Relaxed surfaces of VFeSi2O6 (Pbca)

Miller indices refer to the conventional cell with roughly a = 18.6 Å, b = 9.1 Å, c = 5.2 Å. A slab's termination, or an adsorbate's site, needn't be the most stable one. Unless it was free, the lattice is the bulk crystal's, which may come from another functional.

A (010) slab with CO added as an adsorbate (1 C, 8 Fe, 49 O, 16 Si and 8 V atoms), relaxed in r2SCAN+U with the first 24 atoms held:
82
Lattice="5.209 0 0 0 18.6069 0 0 0 23.5945" pbc="T T F"
O 4.678 5.729 6.016
O 3.129 15.032 6.015
O 1.808 8.121 6.23
O 0.788 17.425 6.231
Fe 3.344 7.028 6.282
Fe 4.46 16.333 6.282
Si 4.898 5.026 7.437
Si 2.909 14.329 7.437
O 4.903 3.422 7.498
Si 1.136 8.792 7.508
O 2.904 12.725 7.497
Si 1.462 18.096 7.507
O 1.516 1.092 7.569
V 3.21 2.258 7.618
O 1.083 10.396 7.569
V 4.597 11.561 7.617
O 4.741 8.294 7.786
O 3.067 17.598 7.784
O 1.002 5.591 8.249
O 1.594 14.894 8.248
O 3.606 5.652 8.283
O 4.198 14.955 8.287
O 2.117 8.281 8.786
O 0.482 17.585 8.787
Si 3.699 8.721 9.036
Si 4.108 18.022 9.035
O 4.091 1.046 9.053
V 0.597 2.303 9.087
O 2.349 3.458 9.075
Si 2.316 5.082 9.089
O 3.721 10.35 9.057
V 2.011 11.609 9.09
O 0.261 12.763 9.063
Si 0.281 14.388 9.087
Fe 0.723 7.071 10.448
O 4.208 8.016 10.374
O 3.592 17.323 10.372
O 2.212 5.773 10.534
O 0.373 15.08 10.528
Fe 1.873 16.365 10.455
Fe 3.318 2.223 10.645
O 4.805 3.524 10.564
Fe 4.526 11.557 10.63
O 3.041 12.827 10.563
O 1.596 1.276 10.728
O 1.003 10.567 10.73
Si 4.92 4.213 12.008
O 4.951 5.838 12.017
V 3.202 6.992 12.012
Si 2.827 13.508 12.007
O 2.834 15.137 12.01
V 4.587 16.285 12.013
O 1.096 17.549 12.049
Si 1.081 0.569 12.063
O 1.485 8.253 12.06
Si 1.503 9.884 12.082
O 4.709 1.013 12.311
O 3.075 10.324 12.347
O 1.428 12.962 12.604
O 1.014 3.648 12.793
O 3.619 3.711 12.871
O 4.057 13.019 12.979
O 2.122 1.002 13.314
O 0.455 10.301 13.339
V 0.599 7.029 13.473
O 4.116 8.198 13.536
V 1.973 16.321 13.475
O 3.667 17.501 13.526
Si 3.726 0.495 13.589
O 2.295 5.877 13.603
Si 4.052 9.802 13.609
Si 0.268 13.556 13.621
O 0.279 15.166 13.597
Si 2.291 4.271 13.662
Fe 0.735 2.254 14.8
O 4.403 1.168 14.865
O 3.396 10.446 14.912
Fe 1.701 11.336 15.034
O 0.612 12.87 15.03
O 2.052 3.571 15.082
C 0.733 10.468 16.69
O 0.189 10.204 17.639

A (010) slab with CO added as an adsorbate (1 C, 8 Fe, 49 O, 16 Si and 8 V atoms), relaxed in r2SCAN+U with the first 24 atoms held:
82
Lattice="5.209 0 0 0 18.6069 0 0 0 23.5945" pbc="T T F"
O 4.678 5.729 6.016
O 3.129 15.032 6.015
O 1.808 8.121 6.23
O 0.788 17.425 6.231
Fe 3.344 7.028 6.282
Fe 4.46 16.333 6.282
Si 4.898 5.026 7.437
Si 2.909 14.329 7.437
O 4.903 3.422 7.498
Si 1.136 8.792 7.508
O 2.904 12.725 7.497
Si 1.462 18.096 7.507
O 1.516 1.092 7.569
V 3.21 2.258 7.618
O 1.083 10.396 7.569
V 4.597 11.561 7.617
O 4.741 8.294 7.786
O 3.067 17.598 7.784
O 1.002 5.591 8.249
O 1.594 14.894 8.248
O 3.606 5.652 8.283
O 4.198 14.955 8.287
O 2.117 8.281 8.786
O 0.482 17.585 8.787
O 4.095 1.048 9.048
Si 3.698 8.721 9.034
Si 4.109 18.026 9.031
V 0.602 2.301 9.089
O 2.352 3.457 9.077
Si 2.316 5.081 9.089
O 3.714 10.351 9.051
V 2.003 11.612 9.087
O 0.251 12.763 9.071
Si 0.281 14.387 9.087
Fe 0.723 7.067 10.449
O 4.211 8.02 10.372
O 3.59 17.327 10.367
O 2.215 5.771 10.534
O 0.377 15.078 10.532
Fe 1.866 16.38 10.464
Fe 3.32 2.226 10.648
O 4.814 3.524 10.562
Fe 4.489 11.541 10.638
O 3.014 12.848 10.567
O 1.61 1.249 10.722
O 0.995 10.583 10.718
Si 4.922 4.217 12.006
O 4.956 5.842 12.018
V 3.206 6.996 12.009
O 1.49 8.256 12.046
Si 2.853 13.535 12.01
O 2.827 15.163 12.026
V 4.588 16.306 11.995
Si 1.099 0.558 12.069
Si 1.505 9.886 12.061
O 1.122 17.532 12.102
O 4.727 1.013 12.3
O 3.085 10.33 12.309
O 1.511 12.961 12.721
O 1.009 3.65 12.801
O 3.613 3.711 12.855
O 4.115 13.039 12.933
O 2.137 1.022 13.309
O 0.461 10.317 13.307
V 0.604 7.042 13.476
O 4.121 8.213 13.523
O 3.66 17.519 13.48
Si 3.737 0.511 13.575
O 2.298 5.88 13.597
Si 4.068 9.816 13.587
Si 0.28 13.596 13.643
O 0.283 15.204 13.557
V 2.018 16.284 13.571
Si 2.294 4.275 13.658
Fe 0.745 2.262 14.806
Fe 1.877 11.599 14.804
O 4.42 1.162 14.856
O 3.398 10.489 14.864
O 2.067 3.573 15.078
O 0.568 12.919 15.064
C 2.788 15.335 15.24
O 3.214 14.905 16.2

A (010) slab with H2O added as an adsorbate (8 Fe, 2 H, 49 O, 16 Si and 8 V atoms), relaxed in r2SCAN+U with the first 24 atoms held:
83
Lattice="5.209 0 0 0 18.6069 0 0 0 23.5945" pbc="T T F"
O 4.678 5.729 6.016
O 3.129 15.032 6.015
O 1.808 8.121 6.23
O 0.788 17.425 6.231
Fe 3.344 7.028 6.282
Fe 4.46 16.333 6.282
Si 4.898 5.026 7.437
Si 2.909 14.329 7.437
O 4.903 3.422 7.498
Si 1.136 8.792 7.508
O 2.904 12.725 7.497
Si 1.462 18.096 7.507
O 1.516 1.092 7.569
V 3.21 2.258 7.618
O 1.083 10.396 7.569
V 4.597 11.561 7.617
O 4.741 8.294 7.786
O 3.067 17.598 7.784
O 1.002 5.591 8.249
O 1.594 14.894 8.248
O 3.606 5.652 8.283
O 4.198 14.955 8.287
O 2.117 8.281 8.786
O 0.482 17.585 8.787
Si 3.697 8.723 9.033
O 3.712 10.353 9.047
Si 4.109 18.028 9.033
O 4.095 1.05 9.051
V 0.605 2.307 9.083
O 2.356 3.46 9.074
Si 2.316 5.085 9.09
V 1.995 11.607 9.087
O 0.245 12.761 9.075
Si 0.28 14.384 9.088
O 4.207 8.025 10.373
Fe 1.876 16.369 10.439
O 3.596 17.324 10.37
O 2.218 5.768 10.538
Fe 0.724 7.073 10.462
O 0.383 15.075 10.533
Fe 3.331 2.249 10.646
O 4.837 3.534 10.552
Fe 4.479 11.531 10.646
O 2.989 12.832 10.562
O 1.612 1.285 10.724
O 0.987 10.575 10.721
Si 4.91 4.236 11.993
O 4.964 5.853 12.004
V 3.209 7.004 12.004
Si 2.88 13.523 12.005
O 2.848 15.147 12.016
V 4.6 16.299 12.005
O 1.11 17.556 12.039
Si 1.094 0.577 12.055
O 1.485 8.245 12.06
Si 1.498 9.87 12.061
O 4.724 1.021 12.31
O 3.076 10.333 12.307
O 0.973 3.663 12.831
O 3.57 3.702 12.783
O 1.583 12.959 12.803
O 4.186 13.02 12.86
O 2.133 1.008 13.31
O 0.456 10.318 13.306
O 4.109 8.217 13.513
V 1.991 16.345 13.472
O 3.685 17.514 13.526
Si 3.739 0.509 13.585
Si 2.287 4.259 13.646
V 0.585 7.012 13.551
Si 4.061 9.817 13.58
O 0.295 15.189 13.598
O 2.351 5.874 13.657
Si 0.298 13.585 13.66
Fe 0.748 2.262 14.777
H 3.75 5.982 14.784
Fe 1.85 11.573 14.786
O 4.409 1.186 14.863
O 3.389 10.482 14.864
O 4.708 5.829 14.97
O 2.1 3.553 15.074
O 0.528 12.883 15.08
H 4.825 5.6 15.894

A (010) slab with H2O added as an adsorbate (8 Fe, 2 H, 49 O, 16 Si and 8 V atoms), relaxed in r2SCAN+U with the first 24 atoms held:
83
Lattice="5.209 0 0 0 18.6069 0 0 0 23.5945" pbc="T T F"
O 4.678 5.729 6.016
O 3.129 15.032 6.015
O 1.808 8.121 6.23
O 0.788 17.425 6.231
Fe 3.344 7.028 6.282
Fe 4.46 16.333 6.282
Si 4.898 5.026 7.437
Si 2.909 14.329 7.437
O 4.903 3.422 7.498
Si 1.136 8.792 7.508
O 2.904 12.725 7.497
Si 1.462 18.096 7.507
O 1.516 1.092 7.569
V 3.21 2.258 7.618
O 1.083 10.396 7.569
V 4.597 11.561 7.617
O 4.741 8.294 7.786
O 3.067 17.598 7.784
O 1.002 5.591 8.249
O 1.594 14.894 8.248
O 3.606 5.652 8.283
O 4.198 14.955 8.287
O 2.117 8.281 8.786
O 0.482 17.585 8.787
O 4.096 1.049 9.05
Si 3.697 8.722 9.034
O 3.712 10.352 9.048
Si 4.11 18.026 9.032
V 0.603 2.309 9.084
O 2.354 3.46 9.073
Si 2.316 5.087 9.091
V 1.996 11.606 9.086
O 0.244 12.76 9.074
Si 0.28 14.382 9.088
O 4.209 8.021 10.372
Fe 1.88 16.363 10.439
O 3.596 17.325 10.371
O 2.219 5.764 10.541
Fe 0.728 7.076 10.47
O 0.384 15.074 10.532
Fe 3.332 2.246 10.636
O 4.826 3.536 10.567
Fe 4.477 11.529 10.649
O 2.989 12.836 10.557
O 1.614 1.287 10.722
O 0.988 10.578 10.719
Si 4.923 4.242 12.004
O 4.973 5.858 12.018
V 3.213 7.006 12.011
Si 2.885 13.522 12.002
O 2.852 15.148 12.014
V 4.604 16.298 12.004
O 1.115 17.556 12.04
Si 1.098 0.576 12.051
O 1.491 8.249 12.056
Si 1.504 9.874 12.058
O 4.729 1.022 12.308
O 3.082 10.338 12.3
O 1.005 3.668 12.815
O 3.612 3.715 12.849
O 1.593 12.96 12.806
O 4.198 13.02 12.846
O 2.138 1.011 13.309
O 0.461 10.322 13.303
O 4.113 8.224 13.506
V 1.994 16.34 13.472
O 3.687 17.514 13.523
Si 3.746 0.507 13.582
V 0.593 7.029 13.567
Si 4.066 9.823 13.576
O 0.299 15.188 13.596
Si 2.297 4.278 13.656
O 2.36 5.887 13.668
Si 0.303 13.582 13.657
Fe 0.777 2.23 14.764
Fe 1.848 11.571 14.8
O 4.419 1.183 14.859
H 3.82 6.055 14.916
O 3.393 10.492 14.856
O 2.064 3.58 15.086
O 0.525 12.883 15.078
O 4.769 6.067 15.166
H 4.996 5.22 15.562

A (010) slab (8 Fe, 48 O, 16 Si and 8 V atoms), relaxed in r2SCAN+U with the first 24 atoms held:
80
Lattice="5.209 0 0 0 18.6069 0 0 0 23.5945" pbc="T T F"
O 4.678 5.729 6.016
O 3.129 15.032 6.015
O 1.808 8.121 6.23
O 0.788 17.425 6.231
Fe 3.344 7.028 6.282
Fe 4.46 16.333 6.282
Si 4.898 5.026 7.437
Si 2.909 14.329 7.437
O 4.903 3.422 7.498
Si 1.136 8.792 7.508
O 2.904 12.725 7.497
Si 1.462 18.096 7.507
O 1.516 1.092 7.569
V 3.21 2.258 7.618
O 1.083 10.396 7.569
V 4.597 11.561 7.617
O 4.741 8.294 7.786
O 3.067 17.598 7.784
O 1.002 5.591 8.249
O 1.594 14.894 8.248
O 3.606 5.652 8.283
O 4.198 14.955 8.287
O 2.117 8.281 8.786
O 0.482 17.585 8.787
Si 3.698 8.722 9.034
Si 4.109 18.025 9.033
O 4.094 1.048 9.051
V 0.601 2.306 9.086
O 2.353 3.459 9.074
Si 2.316 5.082 9.089
O 3.713 10.351 9.051
V 1.997 11.61 9.085
O 0.245 12.761 9.073
Si 0.281 14.385 9.089
Fe 0.723 7.067 10.447
O 4.211 8.02 10.371
Fe 1.875 16.371 10.448
O 3.596 17.323 10.37
O 2.215 5.77 10.534
O 0.383 15.073 10.534
Fe 3.327 2.236 10.647
O 4.82 3.532 10.56
Fe 4.48 11.539 10.646
O 2.99 12.837 10.56
O 1.607 1.283 10.724
O 0.991 10.586 10.723
Si 4.921 4.22 12.006
O 4.957 5.844 12.022
V 3.205 6.997 12.009
O 1.489 8.254 12.043
Si 2.883 13.524 12.006
O 2.848 15.148 12.021
V 4.601 16.3 12.008
O 1.108 17.558 12.043
Si 1.093 0.581 12.061
Si 1.505 9.884 12.06
O 4.72 1.022 12.306
O 3.086 10.325 12.306
O 1.002 3.651 12.81
O 3.606 3.712 12.845
O 1.588 12.954 12.803
O 4.193 13.016 12.853
O 2.135 1.008 13.31
O 0.463 10.311 13.309
V 0.605 7.045 13.477
O 4.12 8.211 13.524
V 1.992 16.349 13.478
O 3.686 17.514 13.524
Si 3.74 0.511 13.587
O 2.298 5.881 13.597
Si 4.067 9.814 13.586
O 0.299 15.185 13.597
Si 2.293 4.277 13.658
Si 0.302 13.581 13.657
Fe 0.742 2.273 14.812
Fe 1.857 11.577 14.811
O 4.414 1.182 14.863
O 3.393 10.485 14.863
O 2.073 3.575 15.08
O 0.527 12.879 15.078
